Relaxed point defects in BaSnO3 (P63/mmc)

Each is one defect in a periodic cell, named by the atoms that it adds and removes. Nearby atoms may have rearranged, and its site needn't be the most stable one. Unless it was free, the lattice is the bulk crystal's, which may come from another functional.

One O vacancy (Ba18O53Sn18, charge +2), relaxed in r2SCAN:
89
Lattice="8.8591 5.1148 0 0 10.2296 0 0 0 14.5832" pbc="T T T"
Sn 0.004 0.003 0.003
O 2.901 3.439 1.124
O 5.895 8.471 1.071
O 8.775 13.584 1.071
O 1.478 5.927 1.17
O 7.394 5.897 1.211
O 4.358 5.899 1.254
Ba 2.943 8.436 1.288
O 4.39 10.901 1.29
O 7.313 10.985 1.279
Ba 8.805 8.54 1.405
O 1.455 10.859 1.379
Ba 5.927 13.649 1.4
Sn 2.93 1.757 2.112
Sn 5.881 6.817 2.223
Sn 8.854 11.933 2.223
O 1.634 2.223 3.649
Ba 8.705 5.076 3.641
Ba 2.935 5.202 3.64
O 0.06 5.254 3.64
O 5.854 5.251 3.64
O 7.249 7.605 3.644
O 1.358 7.673 3.644
O 4.531 7.673 3.648
Ba 6.024 10.19 3.643
O 4.246 12.4 3.644
O 7.494 12.715 3.648
Sn 5.883 6.813 5.065
Sn 8.856 11.929 5.065
Sn 2.933 1.75 5.179
Ba 8.807 8.535 5.879
O 1.46 10.845 5.909
Ba 5.93 13.645 5.885
O 4.364 5.884 6.032
Ba 2.944 8.433 5.994
O 4.398 10.886 5.982
O 7.32 10.971 6.009
O 1.488 5.914 6.1
O 7.403 5.885 6.062
O 2.908 3.418 6.191
O 5.902 8.456 6.232
O 8.781 13.57 6.233
Sn 0.003 0.001 7.284
Sn 2.954 5.149 7.322
Sn 5.906 10.232 7.287
O 0.09 1.793 8.307
O 5.898 12.021 8.318
O 2.994 6.904 8.388
O 4.426 4.345 8.482
O 1.485 9.469 8.468
O 4.479 9.498 8.54
O 7.383 9.469 8.494
O 1.543 4.377 8.563
O 7.438 4.386 8.559
Ba 2.968 1.745 8.841
Ba 0.007 6.846 8.773
Ba 5.919 6.847 8.773
Sn 0.019 3.436 9.516
Sn 5.914 3.44 9.517
Sn 2.965 8.573 9.526
O 1.364 2.614 10.932
O 5.888 4.987 10.939
Ba 8.856 5.129 10.936
Ba 2.967 5.162 10.932
O 7.531 7.715 10.936
O 1.605 7.762 10.934
O 4.317 7.767 10.931
O 2.943 10.13 10.937
O 8.854 10.096 10.939
Ba 5.939 10.243 10.937
O 4.558 12.846 10.935
O 7.254 12.842 10.931
Sn 2.967 8.571 12.34
Sn 0.021 3.433 12.354
Sn 5.917 3.438 12.351
Ba 2.971 1.74 13.03
Ba 0.007 6.845 13.102
Ba 5.923 6.846 13.101
O 1.553 4.363 13.308
O 7.446 4.375 13.31
O 4.486 9.485 13.33
O 4.436 4.334 13.408
O 1.494 9.458 13.416
O 7.393 9.458 13.393
O 3 6.893 13.467
O 5.904 12.013 13.54
O 0.097 1.786 13.554
Sn 2.954 5.15 14.55
Sn 5.907 10.234 14.581

One O vacancy (Ba18O53Sn18, charge +1, atomic moments summing to 0.6 μB), relaxed in r2SCAN:
89
Lattice="8.8591 5.1148 0 0 10.2296 0 0 0 14.5832" pbc="T T T"
Sn 8.858 5.115 0.005
Sn 5.911 10.23 0.002
O 2.894 3.351 1.071
O 5.88 8.448 1.05
O 8.769 13.563 1.052
O 1.476 5.908 1.175
O 7.37 5.886 1.195
O 4.344 5.874 1.279
Ba 2.94 8.461 1.321
O 4.423 10.928 1.272
O 7.32 10.967 1.284
Ba 8.824 8.521 1.435
O 1.411 10.886 1.365
Ba 5.903 13.633 1.431
Sn 2.93 1.714 2.206
Sn 5.876 6.811 2.226
Sn 8.852 11.927 2.226
Ba 2.932 5.146 3.641
Ba 8.732 5.092 3.641
O 0.044 5.261 3.638
O 5.878 5.258 3.639
O 7.24 7.621 3.644
O 1.35 7.675 3.643
O 4.533 7.67 3.649
Ba 5.983 10.213 3.64
O 4.299 12.678 3.647
O 7.497 12.726 3.649
O 1.582 2.46 3.652
Sn 2.933 1.713 5.088
Sn 5.878 6.807 5.063
Sn 8.854 11.922 5.062
Ba 8.825 8.519 5.848
O 1.42 10.87 5.922
Ba 5.906 13.631 5.852
O 4.353 5.856 6.009
Ba 2.941 8.457 5.959
O 4.432 10.908 5.992
O 7.328 10.951 6.003
O 1.488 5.891 6.089
O 7.381 5.871 6.072
O 2.904 3.331 6.247
O 5.888 8.431 6.258
O 8.779 13.547 6.255
Sn 2.953 5.12 7.303
Sn 8.858 5.115 7.281
Sn 5.909 10.23 7.283
O 0.077 1.799 8.309
O 5.92 12.028 8.316
O 3.002 6.904 8.363
O 4.433 4.356 8.49
O 1.489 9.469 8.468
O 7.378 9.476 8.505
O 1.544 4.391 8.578
O 7.453 4.397 8.582
O 4.482 9.508 8.551
Ba 2.968 1.738 8.799
Ba 0.011 6.842 8.761
Ba 5.921 6.844 8.763
Sn 0.018 3.436 9.516
Sn 5.921 3.439 9.516
Sn 2.968 8.564 9.523
Ba 0.011 0.017 10.935
O 1.365 2.613 10.93
O 5.889 4.985 10.94
Ba 2.972 5.154 10.937
O 1.61 7.744 10.934
O 7.53 7.713 10.936
O 4.32 7.753 10.929
O 2.939 10.118 10.939
O 8.849 10.096 10.94
Ba 5.934 10.246 10.936
O 4.564 12.842 10.936
O 7.261 12.839 10.93
Sn 2.971 8.56 12.344
Sn 0.022 3.432 12.353
Sn 5.925 3.436 12.353
Ba 2.972 1.735 13.077
Ba 0.015 6.839 13.115
Ba 5.923 6.841 13.113
O 1.558 4.373 13.291
O 7.464 4.383 13.285
O 4.492 9.491 13.318
O 4.447 4.339 13.407
O 1.502 9.453 13.422
O 7.392 9.461 13.386
O 0.089 1.787 13.546
O 3.013 6.889 13.49
O 5.932 12.013 13.535
Sn 2.954 5.119 14.568

One Ba vacancy (Ba17O54Sn18, charge -2), relaxed in r2SCAN:
89
Lattice="8.8591 5.1148 0 0 10.2296 0 0 0 14.5832" pbc="T T T"
Sn 0.001 0.009 0.015
Sn 2.945 5.111 0.014
Sn 5.916 10.224 0.014
O 7.327 5.843 1.144
O 1.562 6.082 1.149
O 3.084 3.444 1.17
O 4.413 5.966 1.194
O 5.763 8.561 1.173
O 1.516 10.955 1.166
O 4.432 11.088 1.173
O 7.287 11.186 1.166
O 8.85 13.657 1.198
Ba 5.907 3.41 1.468
Ba 2.951 8.528 1.468
Sn 2.897 1.738 2.217
Sn 5.959 6.853 2.216
Sn 8.858 11.873 2.216
Ba 0.003 0.052 3.573
Ba 2.911 5.089 3.577
O 5.908 5.243 3.647
O 1.363 7.611 3.65
Ba 5.953 10.202 3.575
O 2.963 10.358 3.646
O 4.322 12.719 3.65
O 1.616 2.477 3.699
O 0.006 5.275 3.697
O 4.539 7.601 3.651
O 7.244 7.59 3.699
O 7.496 12.722 3.651
Sn 0 6.842 5.057
Sn 5.885 6.806 5.057
Sn 2.973 11.922 5.056
Ba 0.002 3.409 5.731
Ba 2.953 8.523 5.788
Ba 5.906 13.638 5.789
O 2.955 3.424 6.127
O 4.39 5.94 6.102
O 1.491 5.969 6.135
O 7.387 5.952 6.135
O 5.891 8.539 6.126
O 1.461 11.06 6.115
O 4.46 11.06 6.117
O 7.36 11.076 6.118
O 8.851 13.679 6.109
Sn 0.002 0.008 7.29
Sn 2.946 5.108 7.29
Sn 5.916 10.223 7.29
O 0.011 1.67 8.498
O 1.512 4.28 8.506
O 4.413 4.282 8.472
O 2.971 6.787 8.477
O 1.454 9.383 8.47
O 4.461 9.399 8.484
O 7.362 9.39 8.491
O 5.906 11.902 8.476
O 7.421 14.502 8.484
Ba 2.952 1.707 8.755
Ba 0.003 6.813 8.751
Ba 5.914 6.822 8.753
Sn 2.957 8.523 9.516
Sn 5.91 13.638 9.516
Sn 0.004 3.408 9.552
O 1.364 2.623 10.948
O 4.541 2.632 10.926
O 5.917 4.981 10.928
O 1.598 7.728 10.925
O 4.322 7.747 10.925
O 7.5 7.736 10.947
O 2.942 10.096 10.928
O 8.858 10.096 10.95
O 7.265 12.843 10.924
Ba 2.953 5.111 10.964
Ba 0.003 10.23 10.962
Ba 5.91 10.227 10.963
Sn 0.004 3.407 12.409
Sn 2.956 8.522 12.354
Sn 5.91 13.637 12.353
Ba 0.003 6.818 13.177
Ba 5.909 6.817 13.175
Ba 2.956 11.932 13.178
O 0.01 1.597 13.304
O 1.57 4.31 13.308
O 7.298 9.42 13.315
O 4.425 4.308 13.383
O 3.001 6.777 13.365
O 1.434 9.356 13.384
O 4.449 9.423 13.37
O 5.878 11.891 13.366
O 7.443 14.471 13.366

One Sn vacancy (Ba18O54Sn17, charge -4), loosely relaxed in r2SCAN:
89
Lattice="8.8591 5.1148 0 0 10.2296 0 0 0 14.5832" pbc="T T T"
Sn 3.019 5.153 -0.001
Sn 0.002 10.157 -0.001
Ba 0.003 3.41 0.795
O 2.983 3.435 1.204
O 7.385 5.923 1.203
O 1.517 5.989 1.203
O 5.863 8.55 1.205
O 1.471 11.037 1.209
O 7.341 11.098 1.211
O 4.36 5.927 1.323
O 4.496 11.046 1.31
O 8.852 13.717 1.317
Ba 5.907 3.41 1.412
Ba 2.954 8.524 1.413
Sn 2.937 1.715 2.241
Sn 0 6.801 2.242
Sn 5.923 6.83 2.242
Ba 0 0.066 3.62
Ba 2.897 5.083 3.62
Ba 5.966 10.196 3.62
O 1.611 2.479 3.692
O 4.323 2.496 3.669
O 5.909 5.239 3.671
O 0.005 5.27 3.696
O 1.369 7.613 3.67
O 4.537 7.61 3.669
O 7.25 7.595 3.694
O 2.958 10.354 3.671
O 7.489 12.723 3.669
Sn 5.892 6.814 5.071
Sn 2.965 11.929 5.07
Sn 8.858 11.951 5.071
Ba 5.906 3.411 5.826
Ba 2.953 8.526 5.826
Ba 0 3.411 6.025
O 2.967 3.435 6.117
O 4.373 5.939 6.088
O 7.382 5.942 6.132
O 1.503 5.989 6.132
O 5.872 8.549 6.118
O 1.467 11.053 6.117
O 4.478 11.06 6.102
O 7.35 11.095 6.119
O 8.849 13.705 6.088
Sn 0.001 0.01 7.322
Sn 2.945 5.111 7.322
Sn 5.916 10.225 7.322
O 0.01 1.709 8.426
O 1.475 4.261 8.427
O 7.396 9.366 8.411
O 4.43 4.268 8.458
O 2.974 6.8 8.48
O 1.467 9.366 8.458
O 4.443 9.394 8.478
O 5.907 11.915 8.478
O 7.407 14.493 8.479
Ba 2.922 1.724 8.735
Ba 0.001 6.782 8.733
Ba 5.94 6.839 8.733
Sn 2.955 8.524 9.545
Sn 5.908 13.639 9.544
Sn 0.002 3.41 9.784
O 1.534 2.528 10.727
O 7.329 7.641 10.724
O 8.854 10.294 10.724
O 4.538 2.65 10.942
O 5.925 4.977 10.938
O 1.611 7.719 10.941
O 4.324 7.767 10.939
O 2.92 10.091 10.939
O 7.251 12.838 10.939
Ba 0 0.108 10.994
Ba 2.861 5.062 10.993
Ba 6 10.176 10.997
Sn 5.909 3.41 12.369
Sn 2.956 8.526 12.37
Ba 2.696 1.855 12.974
Ba 6.164 6.971 12.976
Ba 8.857 11.638 12.975
O 0.005 1.519 13.408
O 1.642 4.36 13.403
O 3.072 6.842 13.442
O 4.368 9.46 13.432
O 7.229 9.466 13.413
O 5.82 11.956 13.442
O 7.424 14.396 13.431
O 4.513 4.338 13.459
O 1.454 9.269 13.459
Sn 5.847 10.266 14.582

One Sn vacancy (Ba18O54Sn17, charge -3, atomic moments summing to 0.8 μB), loosely relaxed in r2SCAN:
89
Lattice="8.8591 5.1148 0 0 10.2296 0 0 0 14.5832" pbc="T T T"
Sn 3.021 5.151 0.002
Sn 0.005 10.156 0.001
Ba 0.009 3.408 0.804
O 2.976 3.426 1.189
O 7.379 5.929 1.188
O 1.513 5.996 1.19
O 5.869 8.538 1.181
O 1.477 11.043 1.194
O 7.357 11.089 1.189
O 4.359 5.923 1.33
O 4.5 11.046 1.316
O 8.846 13.72 1.322
Ba 5.907 3.411 1.417
Ba 2.952 8.523 1.417
Sn 2.936 1.715 2.242
Sn 0 6.799 2.243
Sn 5.924 6.83 2.243
Ba 0.001 0.061 3.611
Ba 2.902 5.085 3.612
Ba 5.959 10.2 3.613
O 1.605 2.48 3.691
O 4.318 2.501 3.671
O 5.916 5.24 3.674
O 0.007 5.263 3.694
O 1.369 7.61 3.672
O 4.541 7.615 3.667
O 7.256 7.601 3.691
O 2.954 10.356 3.672
O 7.485 12.713 3.668
Sn 5.895 6.818 5.065
Sn 2.961 11.931 5.069
Sn 8.856 11.948 5.067
Ba 5.904 3.41 5.816
Ba 2.952 8.528 5.816
Ba 8.858 8.527 5.945
O 2.951 3.436 6.124
O 4.38 5.95 6.095
O 1.497 5.99 6.143
O 7.381 5.952 6.142
O 5.877 8.549 6.124
O 1.462 11.062 6.127
O 4.471 11.067 6.114
O 7.354 11.087 6.127
O 8.838 13.696 6.094
Sn -0.001 0.005 7.317
Sn 2.95 5.115 7.315
Sn 5.916 10.224 7.322
O 1.481 4.287 8.448
O 4.437 4.271 8.45
O 8.849 6.809 8.448
O 7.396 9.357 8.43
O 2.984 6.792 8.486
O 1.464 9.355 8.454
O 4.449 9.394 8.486
O 5.911 11.908 8.488
O 7.414 14.493 8.486
Ba 2.934 1.714 8.721
Ba 5.92 6.832 8.701
Ba 8.854 11.918 8.702
Sn 5.911 3.412 9.539
Sn 2.956 8.518 9.54
Sn 0.028 3.4 9.693
O 1.514 2.537 10.716
O 7.369 7.693 10.774
O 8.819 10.241 10.763
O 4.531 2.677 10.943
O 5.947 4.996 10.933
O 1.612 7.686 10.939
O 4.333 7.771 10.937
O 2.896 10.08 10.939
O 7.249 12.833 10.936
Ba 0.015 0.079 11.016
Ba 2.888 5.061 11.014
Ba 5.946 10.209 11.012
Sn 5.915 3.415 12.374
Sn 2.958 8.519 12.375
Ba 2.699 1.855 12.996
Ba 0.001 6.559 13.043
Ba 6.133 6.946 13.051
O 0.004 1.514 13.394
O 1.644 4.37 13.392
O 3.101 6.837 13.438
O 4.361 9.479 13.423
O 7.219 9.469 13.387
O 5.812 11.956 13.436
O 7.441 14.386 13.422
O 4.529 4.353 13.462
O 1.446 9.241 13.462
Sn 5.843 10.268 14.581

One interstitial O atom (Ba18O55Sn18, charge -2), loosely relaxed in r2SCAN:
91
Lattice="8.8591 5.1148 0 0 10.2296 0 0 0 14.5832" pbc="T T T"
Sn 2.958 5.071 0.019
Sn 5.869 10.255 0.034
Sn 0.202 10.301 0.111
O 2.337 10.57 0.359
O 7.117 5.918 0.889
O 1.483 5.998 1.134
O 7.41 11.212 1.076
O 2.891 3.421 1.234
O 4.316 5.948 1.28
O 5.883 8.634 1.308
O 0.094 8.661 1.339
O 4.67 11.249 1.346
Ba 5.886 3.419 1.491
Ba 3.001 8.401 1.524
Ba 8.765 8.692 1.478
O 0.631 1.261 1.767
Sn 2.689 11.764 1.997
Sn 5.946 6.807 2.224
Sn 0.014 6.87 2.245
O 2.912 10.377 3.532
Ba 2.978 5.004 3.635
O 5.939 5.247 3.623
Ba 5.848 10.301 3.622
O 8.839 10.38 3.594
O 1.39 7.565 3.724
O 4.578 7.609 3.693
O 7.268 7.602 3.704
O 7.536 12.735 3.702
O 1.68 2.609 3.752
O 4.418 12.754 3.815
Ba 8.812 15.298 3.763
Sn 2.993 11.927 5.002
Sn 0.011 6.759 5.088
Sn 5.907 6.783 5.077
Ba 0.027 3.349 5.778
Ba 2.957 8.484 5.81
Ba 5.904 13.597 5.834
O 4.377 5.793 5.98
O 1.457 10.938 6.006
O 7.329 10.923 6.003
O 1.474 5.768 6.076
O 7.381 5.825 6.116
O 4.411 10.866 6.061
O 0.016 8.395 6.306
O 5.893 8.382 6.328
O 2.968 3.259 6.369
Sn 2.979 5.1 7.299
Sn 0.039 10.233 7.309
Sn 5.92 10.22 7.294
O 3.027 6.953 8.247
O 0.056 1.839 8.296
O 5.935 12.056 8.287
O 4.475 4.449 8.548
O 1.515 9.532 8.534
O 7.404 9.535 8.543
O 1.57 4.447 8.636
O 7.487 4.407 8.609
O 4.526 9.536 8.622
Ba 2.985 1.728 8.729
Ba 0.035 6.849 8.78
Ba 5.957 6.845 8.779
Sn 5.946 3.443 9.522
Sn 0.036 3.45 9.525
Sn 2.997 8.539 9.515
O 1.66 7.65 10.832
O 1.378 2.624 10.896
O 4.335 7.719 10.908
O 7.527 7.721 10.908
O 7.296 12.831 10.893
O 4.594 12.858 10.878
O 5.943 4.974 11.004
Ba 2.995 5.122 10.966
O 2.967 10.066 10.987
O 8.846 10.081 11.009
Ba 0.03 10.19 11.01
Ba 5.937 10.194 10.978
Sn 0.008 3.381 12.371
Sn 2.953 8.488 12.379
Sn 5.977 13.625 12.376
Ba 3.015 1.743 12.964
Ba 5.953 6.767 13.172
O 1.233 9.104 13.198
Ba 8.847 11.902 13.17
O 0.092 1.599 13.311
O 3.034 6.7 13.346
O 5.9 11.799 13.262
O 1.542 4.242 13.374
O 4.539 9.276 13.382
O 4.437 4.196 13.451
O 7.375 9.293 13.499
O 7.471 14.397 13.457

One interstitial O atom (Ba18O55Sn18, charge -1, atomic moments summing to 0.9 μB), loosely relaxed in r2SCAN:
91
Lattice="8.8591 5.1148 0 0 10.2296 0 0 0 14.5832" pbc="T T T"
Sn 2.958 5.086 0.01
Sn 5.895 10.248 0.03
Sn 0.088 10.254 0.049
O 2.336 10.701 0.507
O 7.198 5.942 0.951
O 7.459 11.178 1.044
O 2.925 3.455 1.246
O 1.518 6.002 1.165
O 4.364 5.972 1.215
O 5.924 8.623 1.296
O 0.084 8.657 1.322
O 4.728 11.232 1.362
Ba 5.917 3.433 1.46
Ba 3.009 8.412 1.534
Ba 8.807 8.667 1.464
O 0.797 1.182 1.658
Sn 5.934 6.811 2.228
Sn 0.02 6.856 2.239
Sn 2.898 11.872 2.151
Ba 2.972 5.05 3.63
O 5.925 5.234 3.62
Ba 5.894 10.248 3.641
O 2.915 10.353 3.578
O 8.846 10.371 3.603
O 1.652 2.573 3.747
O 1.384 7.575 3.715
O 4.58 7.607 3.687
O 7.29 7.574 3.683
O 4.327 12.705 3.699
O 7.521 12.723 3.68
Ba 8.835 15.288 3.757
Sn 2.968 11.91 5.044
Sn 0.01 6.772 5.081
Sn 5.916 6.78 5.072
Ba 0.015 3.36 5.805
Ba 2.966 8.482 5.829
Ba 5.901 13.594 5.813
O 4.383 5.831 6.006
O 1.457 10.954 6.046
O 7.343 10.953 6.03
O 1.488 5.801 6.074
O 7.386 5.833 6.11
O 4.439 10.914 6.056
O 2.992 3.291 6.309
O 0.012 8.422 6.267
O 5.913 8.418 6.268
Sn 2.977 5.101 7.299
Sn 0.025 10.221 7.311
Sn 5.921 10.217 7.294
O 0.037 1.794 8.337
O 3.002 6.908 8.314
O 5.927 12.021 8.32
O 4.462 4.416 8.534
O 1.495 9.498 8.534
O 7.391 9.502 8.534
O 1.557 4.392 8.594
O 7.468 4.372 8.584
O 4.504 9.495 8.579
Ba 2.979 1.722 8.736
Ba 0.026 6.838 8.77
Ba 5.943 6.838 8.771
Sn 0.026 3.434 9.525
Sn 5.935 3.43 9.519
Sn 2.987 8.536 9.526
O 1.373 2.62 10.906
O 1.637 7.678 10.866
O 4.335 7.735 10.932
O 7.519 7.716 10.91
O 7.284 12.83 10.905
O 4.574 12.855 10.879
O 5.936 4.973 10.993
Ba 2.981 5.124 10.953
O 2.963 10.076 10.983
O 8.852 10.082 10.992
Ba 0.016 10.198 10.978
Ba 5.926 10.206 10.959
Sn 2.944 8.497 12.376
Sn 8.858 8.494 12.363
Sn 5.946 13.619 12.362
Ba 2.994 1.745 12.963
Ba 8.855 11.9 13.14
Ba 5.918 6.773 13.168
O 0.068 1.597 13.32
O 2.989 6.705 13.328
O 1.267 9.176 13.261
O 5.885 11.807 13.272
O 1.5 4.24 13.414
O 4.414 4.203 13.428
O 7.33 9.288 13.442
O 4.441 9.318 13.476
O 7.434 14.401 13.466

One interstitial Ba atom (Ba19O54Sn18, charge +2), loosely relaxed in r2SCAN:
91
Lattice="8.8591 5.1148 0 0 10.2296 0 0 0 14.5832" pbc="T T T"
Sn 8.757 15.276 0.017
Ba 5.55 3.208 0.771
O 2.767 3.282 0.9
O 5.712 8.419 1.009
O 4.282 10.977 0.96
O 7.136 5.763 1.13
O 1.371 5.877 1.069
O 8.514 13.464 1.069
O 4.251 5.773 1.234
O 7.196 10.886 1.23
Ba 8.757 8.408 1.36
Ba 2.798 8.482 1.379
O 1.285 10.931 1.38
Sn 2.956 11.933 2.131
Sn 5.688 6.81 2.2
Sn 8.753 11.719 2.201
Ba 7.09 14.271 3.239
O 4.431 2.562 3.376
O 7.207 7.392 3.505
O 1.085 7.718 3.499
Ba 5.796 10.102 3.522
O 1.759 2.606 3.628
Ba 2.839 5.12 3.553
O 4.453 7.735 3.625
O 0.141 5.115 3.666
O 3.097 10.465 3.662
O 5.357 5.387 3.886
O 7.318 12.09 3.852
Ba 0.588 0.426 3.966
Sn 3.208 1.868 5.01
Sn 0.046 6.765 5.095
Sn 5.872 6.913 5.097
Ba 0.05 3.461 5.904
Ba 3.011 8.587 5.888
O 6.068 8.717 5.925
O 8.821 13.807 5.874
O 3.149 3.626 5.954
O 7.52 6.015 5.969
O 1.718 6.129 5.99
O 4.699 11.223 6.006
O 1.691 0.987 6.216
Ba 5.914 3.444 6.206
O 4.557 6.234 6.469
O 7.685 11.058 6.473
Sn 0.014 0.011 7.255
Sn 2.978 5.178 7.282
Sn 5.97 10.228 7.277
O 1.414 4.208 8.276
O 4.355 9.354 8.283
O 4.35 4.178 8.44
O 7.344 4.245 8.357
O 1.392 9.274 8.389
O 8.835 6.719 8.5
O 7.226 9.235 8.538
O 5.86 11.866 8.489
O 2.826 6.693 8.617
Ba 2.928 11.911 8.726
Ba 5.884 6.816 8.812
Ba 8.856 11.902 8.812
Sn 2.921 8.509 9.488
Sn 8.842 8.487 9.491
Sn 5.882 13.614 9.491
O 1.347 2.598 10.89
O 5.867 4.97 10.855
Ba 2.913 5.092 10.9
O 4.279 7.744 10.885
O 2.873 10.086 10.861
O 8.81 10.055 10.869
Ba 5.88 10.192 10.889
O 4.523 12.814 10.894
O 7.265 12.851 10.868
Ba 8.829 15.323 10.908
O 1.542 7.74 10.963
O 7.497 7.662 10.958
Sn 5.889 13.625 12.229
Sn 2.903 8.513 12.315
Sn 8.831 8.481 12.315
Ba 2.884 11.886 12.995
Ba 5.862 6.796 13.073
Ba 8.815 11.903 13.077
O 1.476 4.354 13.213
O 4.464 9.421 13.191
O 4.365 4.261 13.302
O 7.372 4.301 13.269
O 5.922 11.883 13.323
O 2.991 6.827 13.432
O 7.363 9.356 13.392
O 0.021 1.692 13.509
O 1.449 9.366 13.489
Sn 2.85 5.094 14.491
Sn 5.837 10.132 14.485

One interstitial Ba atom (Ba19O54Sn18, charge +3, atomic moments summing to 0.9 μB), loosely relaxed in r2SCAN:
91
Lattice="8.8591 5.1148 0 0 10.2296 0 0 0 14.5832" pbc="T T T"
Sn 8.763 15.265 0.032
Ba 5.565 3.264 0.699
O 2.831 3.28 0.898
O 5.763 8.387 0.996
O 4.41 5.723 1.147
O 4.417 10.999 1.077
O 8.543 13.446 1.085
O 1.595 5.895 1.226
O 7.358 10.804 1.15
Ba 8.793 8.389 1.291
Ba 2.856 8.498 1.341
O 1.396 10.919 1.283
O 7.346 5.696 1.406
Sn 0.006 6.598 2.123
Sn 2.983 11.944 2.139
Sn 5.778 6.775 2.206
Ba 6.976 13.899 3.297
O 4.456 12.791 3.445
O 7.177 7.571 3.547
O 1.047 7.712 3.531
Ba 5.68 10.019 3.459
O 1.744 2.643 3.583
Ba 2.974 5.153 3.6
O 4.418 7.644 3.586
O 0.201 5.041 3.656
O 3.012 10.479 3.66
Ba 0.389 0.504 3.796
O 7.521 11.668 3.786
O 5.556 5.389 3.872
Sn 3.122 1.855 5.019
Sn 5.88 6.947 5.106
Sn 0.105 6.84 5.188
O 8.621 13.876 5.779
Ba 3.02 8.659 5.877
O 5.917 8.767 5.92
Ba 0.028 3.451 5.966
O 3.029 3.622 5.973
O 1.77 6.198 6.002
O 4.645 11.284 6.048
O 1.608 0.946 6.136
O 7.514 6.164 6.056
Ba 5.806 3.525 6.281
O 4.566 6.136 6.409
O 7.711 11.059 6.466
Sn 0.002 0.041 7.235
Sn 2.965 5.186 7.31
Sn 5.959 10.268 7.275
O 1.395 4.274 8.313
O 1.387 9.202 8.279
O 4.348 9.415 8.315
O 4.333 4.154 8.443
O 7.332 4.307 8.367
O 0.089 1.607 8.524
O 7.236 9.212 8.481
O 5.933 11.889 8.494
O 2.914 6.705 8.625
Ba 2.928 1.694 8.733
Ba 5.866 6.837 8.801
Ba 8.843 11.906 8.847
Sn 5.891 3.402 9.494
Sn 2.907 8.528 9.474
Sn 8.835 8.493 9.499
O 1.36 2.648 10.933
O 5.837 4.979 10.859
Ba 2.891 5.101 10.896
Ba 8.815 5.112 10.907
O 7.509 7.64 10.927
O 1.546 7.724 10.93
O 4.281 7.8 10.903
O 2.82 10.097 10.853
O 8.781 10.062 10.879
Ba 5.853 10.191 10.881
O 4.544 12.789 10.873
O 7.286 12.903 10.89
Sn 5.868 3.397 12.223
Sn 2.873 8.518 12.305
Sn 8.807 8.483 12.318
Ba 5.829 6.82 13.03
Ba 2.873 11.88 13.012
Ba 8.794 11.908 13.03
O 4.284 4.217 13.235
O 7.243 9.313 13.28
O 4.342 9.465 13.297
O 5.92 11.875 13.31
O 1.341 4.389 13.36
O 7.258 4.354 13.36
O 2.964 6.818 13.416
O 1.35 9.322 13.422
O 8.82 6.802 13.519
Sn 2.883 5.09 14.48
Sn 5.853 10.13 14.481

One interstitial Sn atom (Ba18O54Sn19, charge +4), loosely relaxed in r2SCAN:
91
Lattice="8.8591 5.1148 0 0 10.2296 0 0 0 14.5832" pbc="T T T"
Ba 5.907 13.633 0.762
O 4.382 6.039 1.13
O 0.155 8.476 1.065
O 1.342 0.931 1.211
O 3.208 3.436 1.222
O 1.47 5.755 1.224
O 6.087 8.557 1.178
O 4.384 10.937 1.161
Ba 0.011 3.393 1.338
O 7.333 5.682 1.286
Ba 2.958 8.505 1.349
O 7.207 11.244 1.251
Sn 0.036 6.792 2.138
Sn 5.913 6.827 2.151
Sn 2.934 11.899 2.153
Ba 0.173 0.103 3.646
O 1.785 2.608 3.629
Ba 2.788 5.213 3.648
O 7.271 7.379 3.645
O 1.33 7.549 3.634
O 4.603 7.576 3.624
Ba 5.902 10.016 3.613
O 8.662 10.467 3.642
O 4.492 12.398 3.649
O 7.701 13.043 3.583
O 5.565 5.227 3.667
O 2.924 10.419 3.663
Sn 5.918 13.612 3.667
Sn 2.919 1.701 5.136
Sn 0.015 6.818 5.118
Sn 5.892 6.857 5.131
Ba 2.943 8.538 5.927
Ba 8.845 8.534 5.933
O 3.202 3.504 6.003
O 6.047 8.621 6.046
O 7.141 11.315 5.97
O 1.307 0.993 6.072
O 7.293 5.749 6.065
O 1.427 5.809 6.1
O 0.099 8.55 6.125
O 4.354 6.102 6.169
O 4.317 10.995 6.216
Ba 5.895 3.448 6.556
Sn -0.001 0.014 7.302
Sn 2.94 5.123 7.3
Sn 5.904 10.242 7.288
O 1.579 4.11 8.425
O 8.7 6.806 8.447
O 1.53 9.499 8.437
O 7.485 9.529 8.37
O 4.46 4.346 8.494
O 2.817 6.784 8.48
O 4.551 9.268 8.48
O 5.836 11.922 8.499
O 7.452 14.42 8.503
Ba 0.03 6.828 8.828
Ba 5.895 6.844 8.827
Ba 2.942 11.911 8.827
Sn 0 3.417 9.509
Sn 2.961 8.527 9.517
Sn 5.91 13.639 9.591
Ba 0.015 0.017 10.933
O 1.301 2.544 10.938
O 4.501 2.676 10.933
O 0.096 4.978 10.92
O 5.973 4.993 10.934
Ba 2.93 5.123 10.934
O 4.267 7.666 10.94
O 1.554 7.817 10.93
O 7.45 7.835 10.925
O 3.04 10.093 10.925
Ba 5.908 10.214 10.934
O 7.244 12.79 10.943
Sn 5.903 3.409 12.286
Sn 2.95 8.527 12.345
Sn 8.855 8.526 12.346
Ba 0.027 6.821 13.038
Ba 5.888 6.845 13.039
Ba 2.935 11.914 13.04
O 1.563 4.134 13.429
O 4.459 4.354 13.366
O 2.815 6.804 13.425
O 4.518 9.283 13.4
O 1.51 9.531 13.373
O 7.454 9.535 13.423
O 5.802 11.923 13.385
O 7.433 14.43 13.375
O 8.682 6.828 13.465
Sn 2.951 5.103 14.563
Sn 0.004 10.224 14.564
Sn 5.911 10.217 14.564
